Relaxed structures: LaSn on amorphous Al2O3

The learned potential PET-MAD made the oxide and the electrode by melting and quenching. DFT then relaxed the atoms toward forces of 0.1 eV/Å.

A periodic stack of oxide and electrode (Al58La19O87Sn19), relaxed in r2SCAN:
183
Lattice="10.5 0 0 0 10.5 0 0 0 27.2791" pbc="T T T"
O 6.7 8.789 -0.001
Al 8.544 8.837 0.041
O 5.993 3.725 0.339
O 8.822 4.54 0.36
Al 2.63 5.987 0.407
O 6.223 6.205 0.556
Al 0.209 0.632 0.701
Al 5.53 2.038 0.683
O 2.676 4.281 0.734
O 3.785 1.553 0.783
Al 3.386 10.291 0.929
O 1.566 9.981 1.048
Al 2.457 2.688 1.146
O 0.813 6.229 1.127
Al 7.226 4.888 1.291
Al 5.449 7.725 1.31
Al 0.943 8.068 1.259
O 9.58 8.389 1.482
Al 9.93 5.313 1.567
O 3.858 6.76 1.698
O 4.783 9.528 1.726
O 9.985 1.294 2.172
O 6.008 1.567 2.316
O 8.481 6.139 2.295
O 10.485 4.224 2.819
O 6.406 7.769 2.797
Al 8.258 8.077 2.829
O 7.84 9.88 2.766
Al 6.072 10.309 2.821
O 2.045 2.419 2.856
O 7.112 4.187 2.919
O 1.698 7.958 2.921
Al 0.295 2.526 3.208
Al 3.046 6.717 3.297
Al 8.999 0.559 3.569
Al 6.373 2.785 3.73
O 2.442 5.128 3.814
Al 7.86 5.564 3.97
O 7.591 1.523 4.279
O 4.645 3.049 4.301
Al 2.819 3.298 4.266
Al 0.604 5.091 4.385
Al 0.865 8.472 4.372
O 9.972 9.604 4.38
O 5.51 9.744 4.378
O 8.332 7.378 4.48
Al 5.753 7.777 4.52
O 10.118 1.699 4.587
O 3.943 7.483 4.668
O 6.238 5.997 4.781
O 9.278 4.945 4.925
O 0.666 6.807 5.064
O 1.18 3.574 5.197
O 3.023 1.724 5.621
O 6.887 3.52 5.617
O 1.907 9.214 5.595
Al 7.648 1.9 6.046
Al 4.598 2.494 6.077
Al 9.791 9.938 6.149
Al 5.647 10.003 6.114
Al 0.295 2.307 6.167
Al 8.013 7.498 6.24
Al 3.222 8.12 6.23
O 6.501 8.403 6.174
Al 6.064 5.002 6.254
O 5.862 1.254 6.505
Al 2.446 0.283 6.556
O 8.374 0.338 6.64
Al 9.004 4.651 6.641
O 0.561 0.555 6.737
O 9.144 2.866 6.841
O 4.614 4.12 6.836
O 9.615 8.248 6.817
O 4.016 9.664 6.817
Al 0.483 6.956 6.875
O 7.627 5.827 7
O 2.212 7.079 7.277
O 10.155 5.603 7.573
La 3.503 5.429 8.556
Sn 1.921 2.287 8.769
La 9.307 1.043 8.926
La 4.62 0.627 9.576
La 8.45 6.001 9.726
Sn 6.335 3.434 10.41
Sn 6.828 8.735 10.451
Sn 3.039 8.365 10.741
Sn 10.172 3.438 10.848
Sn 2.908 3.599 11.226
Sn 9.845 8.858 11.186
La 1.739 0.528 11.878
La 8.021 1.035 12.222
La 0.93 6.344 12.434
La 4.805 6.205 12.473
Sn 5.032 9.742 12.577
Sn 7.755 4.557 12.814
La 4.893 2.504 13.543
La 7.607 7.692 13.711
La 0.489 3.249 13.928
La 10.39 9.489 15.106
Sn 2.51 0.979 15.22
Sn 8.528 1.79 15.306
Sn 3.122 4.518 15.347
Sn 2.47 7.464 15.29
Sn 9.679 6.046 15.495
La 5.913 10.461 15.823
Sn 5.277 7.239 16.102
La 6.852 4.294 16.302
Sn 4.199 2.267 17.439
Sn 8.873 0.252 17.696
La 0.373 3.082 17.712
Sn 0.532 7.138 17.802
La 2.983 9.578 17.898
La 7.721 7.698 18.056
La 3.279 5.626 18.492
Sn 8.51 4.808 19.223
O 3.539 7.929 19.676
Al 0.34 0.429 19.765
O 1.857 10.054 19.952
O 0.289 2.191 20.153
O 6.563 7.583 20.329
La 8.037 1.773 20.387
O 2.02 5.146 20.51
Al 4.877 7.447 20.724
Al 6.288 4.705 20.79
O 4.647 5.584 20.89
Al 0.528 6.173 20.905
O 9.622 10.283 20.861
O 6.03 2.983 21.055
Al 2.608 8.91 21.074
O 9.53 7.282 21.348
Al 7.744 7.033 21.517
Al 0.361 3.146 21.687
O 1.628 7.532 21.737
Al 3.181 4.606 21.799
O 4.334 8.681 21.897
Al 9.469 8.961 21.923
O 2.089 3.095 22.177
O 0.105 4.913 22.283
O 6.973 5.645 22.34
O 6.958 0.898 22.455
O 7.794 8.602 22.547
Al 5.64 2.276 22.636
O 9.53 2.335 22.579
O 2.346 9.998 22.647
O 4.365 3.642 22.982
O 4.315 1.098 23.218
O 2.991 5.641 23.315
Al 4.059 9.713 23.329
Al 2.184 7.169 23.373
O 10.229 9.397 23.43
Al 7.058 9.921 23.434
Al 3.021 2.33 23.481
Al 8.278 1.916 23.707
O 6.929 3.067 23.666
Al 1.131 10.419 23.819
Al 7.058 4.802 23.88
Al 10.366 5.281 23.976
O 1.497 1.541 24.331
O 0.633 6.869 24.27
O 3.234 8.254 24.316
O 5.614 9.575 24.406
O 8.072 0.301 24.601
Al 3.937 4.771 24.564
O 8.665 5.114 24.608
Al 10.345 8.356 24.893
O 5.719 5.056 24.987
O 3.051 3.287 25.074
O 0.362 4.152 25.338
O 1.155 9.503 25.39
O 8.705 2.474 25.556
Al 1.463 2.773 25.641
Al 2.653 8.715 25.894
Al 9.183 4.076 25.989
O 9.114 7.981 25.963
Al 8.051 1.008 26.218
O 3.729 5.719 26.208
Al 5.667 9.803 26.2
O 3.908 9.766 26.549
O 6.321 0.948 26.73
Al 5.332 5.174 26.724
O 9.194 0.067 27.165
O 2.127 7.693 27.163
O 1.141 2.042 27.269

A periodic stack of oxide and electrode (Al58La19O87Sn19), relaxed in r2SCAN:
183
Lattice="10.5 0 0 0 10.5 0 0 0 27.467" pbc="T T T"
O 4.692 2.542 0.132
O 6.892 4.215 0.229
O 10.311 7.535 0.238
Al 5.878 8.663 0.383
O 5.898 10.384 0.378
Al 5.205 4.239 0.52
O 0.503 1.788 0.605
Al 0.829 3.545 0.622
Al 2.526 5.613 0.832
O 7.585 8.24 0.884
Al 5.771 1.398 1.104
Al 8.042 3.588 1.327
O 4.455 8.211 1.293
O 0.67 9.693 1.251
O 9.792 4.062 1.377
O 2.364 3.876 1.539
O 7.502 1.876 1.64
Al 0.411 8.008 1.933
Al 0.893 0.752 2.029
O 1.7 6.708 1.978
O 4.971 4.253 2.344
O 4.838 1.617 2.619
Al 3.482 2.987 2.643
O 9.36 7.034 2.565
O 2.411 1.234 2.706
Al 9.603 5.276 2.741
Al 7.761 7.848 2.676
O 7.906 4.652 2.779
Al 8.209 0.781 2.866
O 6.207 6.938 2.866
Al 4.593 7.788 2.96
O 9.992 0.862 3.083
Al 6.255 5.18 3.198
O 7.674 9.592 3.192
Al 3.82 0.451 3.476
O 0.562 5.101 3.763
Al 1.742 6.607 3.811
O 3.591 6.583 3.803
O 0.849 8.217 3.821
O 4.391 9.322 3.926
O 2.831 3.444 4.302
O 8.011 1.422 4.48
Al 9.958 1.014 4.899
Al 1.182 3.851 4.906
O 6.509 5.109 4.91
O 7.789 7.641 4.912
Al 7.709 9.373 5.011
O 3.76 1.082 5.091
O 10.359 2.691 5.203
Al 0.328 8.961 5.386
O 9.309 9.907 5.418
O 1.099 0.107 5.519
O 1.931 6.397 5.613
Al 3.712 6.355 5.638
Al 3.831 2.842 5.725
Al 7.693 6.156 5.829
Al 4.771 9.33 5.787
O 6.384 10.264 5.833
Al 6.985 1.572 5.884
O 5.638 2.711 5.975
O 9.262 5.352 6.04
O 4.808 7.616 6.05
O 4.111 4.713 6.272
Al 2.547 0.646 6.383
Al 5.842 4.427 6.404
O 0.925 4.319 6.628
Al 9.6 3.621 6.669
Al 0.445 6.083 6.714
O 0.108 7.853 6.724
O 8.215 2.406 6.906
O 2.705 2.297 6.973
O 3.611 9.894 7.016
O 6.811 5.585 7.282
La 2.116 3.742 8.821
La 10.462 8.136 9.121
La 8.399 1.812 9.285
La 4.173 9.9 9.343
Sn 9.558 4.968 9.521
La 6.269 6.028 9.486
Sn 1.042 0.659 9.831
Sn 7.364 9.171 9.77
Sn 5.216 2.771 9.913
Sn 3.093 6.795 10.091
Sn 3.104 1.696 11.638
Sn 7.169 3.795 11.848
Sn 0.863 5.786 11.777
Sn 9.366 10.104 11.842
Sn 5.019 7.878 12.255
La 10.478 2.711 12.364
La 8.323 6.974 12.356
La 1.879 8.861 12.447
La 6.297 0.497 12.559
La 3.866 4.645 12.947
La 3.377 0.779 14.922
La 7.35 2.982 14.91
La 9.942 10.072 15.136
Sn 0.743 3.022 15.417
La 9.845 5.94 15.461
Sn 2.195 7.767 15.483
La 5.46 7.37 15.621
Sn 6.884 10.431 16.11
Sn 4.581 3.655 16.182
Sn 1.666 1.099 17.558
Sn 7.048 4.945 17.642
Sn 0.232 8.354 17.692
La 2.314 5.016 17.869
La 9.28 2.401 17.959
Sn 3.446 8.261 18.18
La 4.83 0.969 18.39
Sn 9.745 5.801 18.694
La 7.554 8.268 18.722
O 8.976 2.719 20.257
Al 7.528 3.81 20.273
O 2.326 5.076 20.35
Al 2.518 6.819 20.636
O 5.641 10.242 20.564
O 6.121 2.686 20.897
O 0.987 7.801 20.886
Al 9.686 7.065 20.991
O 4.098 7.542 21.103
O 8.608 8.493 21.08
O 1.137 2.433 21.245
O 2.905 10.256 21.345
O 0.013 0.088 21.447
O 7.819 5.088 21.41
Al 4.46 9.235 21.446
Al 6.434 1.01 21.533
Al 9.905 1.878 21.521
Al 1.32 9.41 21.489
Al 2.067 3.913 21.618
O 3.552 2.822 21.663
O 8.133 0.828 21.81
Al 2.481 1.407 21.901
Al 8.993 9.851 22.1
Al 5.108 3.51 22.269
O 5.238 5.311 22.446
O 2.457 6.462 22.566
O 9.912 6.724 22.719
Al 7.045 5.208 22.942
Al 4.215 6.782 22.869
O 5.581 0.781 23.073
O 9.911 2.515 23.241
O 4.768 8.634 23.154
O 1.245 8.917 23.215
O 6.811 3.332 23.254
Al 1.037 7.154 23.312
O 1.84 3.939 23.444
O 1.83 1.027 23.509
O 7.237 6.769 23.734
O 9.351 9.976 23.87
Al 8.421 3.033 24.017
O 4.576 3.269 24.058
Al 1.063 2.462 24.3
Al 9.129 6.39 24.325
Al 0.652 10.258 24.275
Al 5.837 2.018 24.368
O 8.59 4.726 24.359
Al 5.04 9.883 24.481
Al 3.219 4.235 24.589
O 3.842 5.97 24.705
O 0.426 6.571 24.891
O 6.788 9.51 24.949
O 7.601 1.721 24.981
Al 6.929 7.748 25.119
Al 8.254 0.064 25.181
O 4.757 0.962 25.367
O 0.217 1.292 25.389
O 3.986 8.841 25.588
O 2.47 2.962 25.689
O 8.572 7.508 25.695
O 1.005 9.415 25.827
Al 4.112 6.95 26.188
Al 3.551 1.697 26.428
O 5.835 7.42 26.459
Al 0.827 6.706 26.554
Al 2.598 9.213 26.561
O 9.102 10.132 26.718
Al 0.415 0.327 26.905
O 2.451 7.38 26.909
O 2.569 0.4 27.091
O 1.174 5.082 27.191
Al 8.903 8.41 27.175
O 4.086 5.484 27.428

A periodic stack of oxide and electrode (Al58La19O87Sn19), relaxed in r2SCAN:
183
Lattice="10.5 0 0 0 10.5 0 0 0 27.7502" pbc="T T T"
Al 3.574 1.355 0.144
O 4.412 2.933 0.062
Al 9.226 5.396 0.271
Al 2.018 5.975 0.425
O 5.528 7.622 0.404
Al 9.437 9.69 0.418
O 8.687 3.657 0.496
O 4.837 0.02 0.607
Al 5.997 3.36 0.655
Al 4.107 8.78 0.754
O 9.622 0.875 0.88
O 8.037 6.409 0.855
Al 6.529 0.191 0.963
O 6.924 1.912 1.036
O 0.327 5.436 0.995
O 1.009 9.604 1.009
O 2.878 7.332 1.242
Al 1.024 1.022 1.385
Al 6.496 6.538 1.468
Al 8.77 2.235 1.63
O 5.629 4.921 1.593
O 2.939 1.457 1.927
O 9.329 8.685 1.871
O 2.451 4.817 2.034
O 0.295 2.644 2.1
Al 0.777 4.329 2.357
Al 4.097 4.941 2.557
O 4.022 9.068 2.617
O 6.782 9.902 2.583
Al 2.967 7.683 2.925
Al 0.25 9.256 2.873
Al 8.045 8.694 3.045
O 0.689 0.44 3.139
O 6.894 7.273 3.098
O 8.203 2.146 3.304
Al 3.583 2.03 3.436
O 4.215 6.494 3.438
Al 5.271 9.848 3.576
O 4.458 3.637 3.695
O 1.404 8.043 3.673
O 5.098 1.083 3.901
Al 0.413 2.054 3.907
O 10.494 4.138 3.953
O 9.32 9.198 4.222
Al 5.628 7.058 4.334
Al 6.901 1.682 4.383
O 2.15 2.56 4.415
O 5.484 8.697 4.918
O 2.031 5.691 5.062
Al 1.121 7.143 5.236
Al 5.139 4.012 5.326
O 5.965 5.634 5.309
O 7.436 0.33 5.356
O 10.217 1.35 5.428
Al 2.196 4.027 5.545
Al 9.999 4.788 5.518
Al 9.147 10.41 5.512
O 6.413 2.852 5.644
O 9.96 6.562 5.57
O 8.446 4.393 6.19
O 3.753 3.933 6.388
O 0.677 3.76 6.47
Al 7.265 5.626 6.535
O 1.044 8.197 6.628
Al 10.475 2.213 6.994
O 9.089 9.474 7.034
O 7.752 7.198 7.078
Al 9.611 7.694 7.061
La 6.545 9.358 7.093
Al 7.397 3.032 7.258
O 8.865 2.142 7.636
O 6.539 4.619 7.814
O 0.864 1.3 8.16
Al 1.733 8.237 8.296
La 4.269 4.363 8.754
Sn 4.377 7.86 9.014
La 2.781 0.657 9.18
Sn 6.012 1.435 9.226
La 9.497 0.357 9.404
Sn 10.466 6.511 9.407
La 7.35 6.168 9.699
Sn 7.659 2.816 11.205
La 1.897 8.232 11.405
Sn 4.435 6.185 11.594
La 5.95 9.54 11.599
La 0.35 4.322 11.869
Sn 9.015 8.223 11.914
Sn 1.26 1.207 11.983
La 4.396 2.823 12.59
La 7.294 5.53 13.053
La 8.868 0.931 13.63
Sn 3.323 10.282 13.553
Sn 2.19 4.879 14.609
Sn 7.417 8.484 14.564
La 4.361 7.26 14.823
Sn 9.431 4.281 14.929
La 0.247 7.882 14.985
La 1.366 1.776 15.397
Sn 5.87 4.058 15.425
La 5.743 0.684 15.692
Sn 8.778 9.953 16.719
Sn 0.543 5.309 17.103
Sn 2.978 9.216 17.074
La 7.753 6.199 17.385
Sn 9.33 2.705 17.48
Sn 3.483 1.466 17.872
La 3.501 4.675 17.94
Sn 6.434 2.951 18.147
Sn 5.001 7.518 18.445
La 0.748 0.359 19.286
La 5.868 10.463 19.273
O 8.894 6.084 19.465
Al 9.942 4.569 19.83
Al 9.834 7.206 20.416
O 0.444 3.026 20.511
O 3.197 4.389 20.559
O 0.568 5.834 20.565
O 0.266 8.727 20.6
O 9.354 0.661 20.754
O 2.088 1.098 21.144
O 6.411 6.004 21.11
O 8.607 3.869 21.164
Al 4.772 5.223 21.171
Al 9.518 2.321 21.346
Al 2.198 2.899 21.297
O 8.491 8.052 21.435
Al 2.055 5.666 21.607
Al 9.097 9.74 21.824
Al 7.3 4.724 22.002
Al 3.449 0.442 22.146
O 3.72 6.397 22.06
Al 7.023 7.315 22.132
O 2.808 9.161 22.072
Al 1.146 8.675 22.155
O 5.686 3.976 22.312
O 1.73 4.141 22.555
O 1.25 6.985 22.643
O 5.737 8.399 22.647
O 7.669 10.39 22.66
O 3.46 2.299 22.775
Al 5.87 10.359 22.759
Al 3.958 8.022 22.915
O 9.432 2.051 23.09
O 10.398 9.539 23.081
O 7.66 6.017 23.291
Al 5.052 2.758 23.473
O 4.301 10.286 23.71
O 6.342 1.612 23.832
Al 8.077 1.179 24.009
Al 2.509 3.713 24.106
O 9.946 4.857 24.052
Al 0.642 6.146 24.065
Al 10.071 3.139 24.352
O 9.997 7.398 24.614
O 3.449 7.976 24.638
O 2.127 5.414 24.669
O 1.241 2.585 24.846
O 4.171 3.593 24.821
Al 8.609 6.285 24.851
Al 10.15 9.238 24.916
O 8.566 10.228 25.023
O 8.672 2.535 25.342
Al 3.986 9.693 25.431
O 1.216 10.037 25.467
Al 3.042 6.515 25.736
O 7.506 7.486 25.727
Al 1.823 1.166 25.838
O 4.869 6.084 25.813
O 5.691 9.151 25.836
O 3.567 0.897 26.015
Al 7.478 9.274 26.016
O 8.856 5.21 26.283
Al 5.828 7.403 26.342
Al 4.546 4.307 26.43
Al 8.073 3.642 26.535
O 1.589 7.087 26.742
O 10.014 8.882 26.744
O 6.375 3.966 26.764
O 3.201 9.051 27.015
O 3.092 5.121 27.087
Al 1.373 8.855 27.074
O 1.72 1.502 27.549
O 7.656 9.827 27.677
